Relaxed point defects in Ge6Si3P4S12 (P-43m)

Each is one defect in a periodic cell, named by the atoms that it adds and removes. Nearby atoms may have rearranged, and its site needn't be the most stable one. Unless it was free, the lattice is the bulk crystal's, which may come from another functional.

Ge in place of one P atom (Ge25P15S48Si12, charge -1), relaxed in r2SCAN:
100
Lattice="10.7992 -10.7992 -10.7992 10.7992 10.7992 -10.7992 10.7992 -10.7992 10.7992" pbc="T T T"
S 22.637 -1.303 -17.508
S 20.295 1.033 -17.506
Si 21.488 -0.113 -16.194
S 20.353 -1.25 -14.759
Ge 21.564 -0.038 -13.328
P 23.048 -1.486 -12.256
P 20.115 1.447 -12.258
S 22.767 -6.761 -11.971
S 20.418 -4.06 -11.962
S 17.539 -1.181 -11.964
S 14.836 1.166 -11.972
Ge 13.326 -10.767 -10.772
Ge 10.822 -8.27 -10.77
Ge 21.602 -8.29 -10.815
Si 21.588 -5.417 -10.799
Ge 21.583 -2.545 -10.789
Ge 13.308 0.002 -10.814
Si 16.181 -0.011 -10.801
Ge 19.054 -0.015 -10.79
S 17.529 -9.696 -9.701
S 11.893 -4.072 -9.7
S 28.354 -9.649 -9.641
S 20.422 -6.784 -9.643
S 22.747 -4.063 -9.618
S 14.814 -1.177 -9.643
S 17.535 1.149 -9.621
S 11.957 6.756 -9.647
P 23.071 -9.346 -9.345
P 20.116 -1.483 -9.32
P 12.254 1.474 -9.345
P 9.326 9.322 -9.323
Ge 12.464 -9.131 -9.13
Ge 10.826 -10.773 -8.269
Ge 21.6 -10.814 -8.289
Ge 10.784 0.002 -8.29
Ge 21.584 -0.013 -8.255
S 22.764 -11.973 -6.761
S 20.421 -9.643 -6.783
S 11.955 -1.177 -6.784
S 22.755 -1.179 -6.752
S 9.627 1.167 -6.762
S 20.415 1.157 -6.753
Si 21.587 -10.799 -5.416
Si 10.799 -0.01 -5.417
Si 21.582 -0.013 -5.379
S 20.417 -11.962 -4.058
S 11.898 -9.702 -4.072
S 22.748 -9.619 -4.064
S 9.635 -1.179 -4.059
S 11.979 1.15 -4.064
S 20.415 -1.181 -4.043
Ge 21.584 -10.789 -2.544
Ge 10.81 -0.014 -2.544
Ge 21.584 -0.011 -2.504
P 23.047 -12.258 -1.486
P 20.116 -9.32 -1.482
P 1.477 -1.472 -1.475
P 12.278 -1.482 -1.482
P 9.342 1.45 -1.485
P 20.121 1.474 -1.473
S 22.632 -17.508 -1.3
S 4.09 1.045 -1.298
S 20.35 -14.758 -1.245
S 17.539 -11.963 -1.18
S 14.814 -9.642 -1.176
S 11.956 -6.784 -1.177
S 22.759 -6.754 -1.18
S 9.634 -4.059 -1.18
S 20.419 -4.045 -1.184
S 6.835 -1.243 -1.246
S 17.552 -1.187 -1.18
S 14.847 1.157 -1.177
Si 21.484 -16.194 -0.11
Si 5.404 -0.104 -0.109
Ge 21.561 -13.326 -0.035
Ge 13.309 -10.814 0.003
Si 16.182 -10.799 -0.01
Ge 19.054 -10.789 -0.015
Ge 10.784 -8.29 0.002
Ge 21.587 -8.256 -0.014
Si 10.798 -5.417 -0.011
Si 21.588 -5.38 -0.015
Ge 10.808 -2.545 -0.015
Ge 21.587 -2.504 -0.015
Ge 8.27 -0.034 -0.037
Ge 13.342 -0.013 -0.013
Si 16.218 -0.016 -0.011
Ge 19.093 -0.017 -0.012
S 20.292 -17.507 1.037
S 4.089 -1.293 1.041
S 17.535 -9.619 1.15
S 14.837 -11.971 1.168
S 9.626 -6.762 1.166
S 20.422 -6.752 1.158
S 11.977 -4.064 1.15
S 14.843 -1.181 1.16
P 20.111 -12.257 1.45
P 9.34 -1.483 1.448
P 12.252 -9.346 1.474
S 11.95 -9.641 6.755
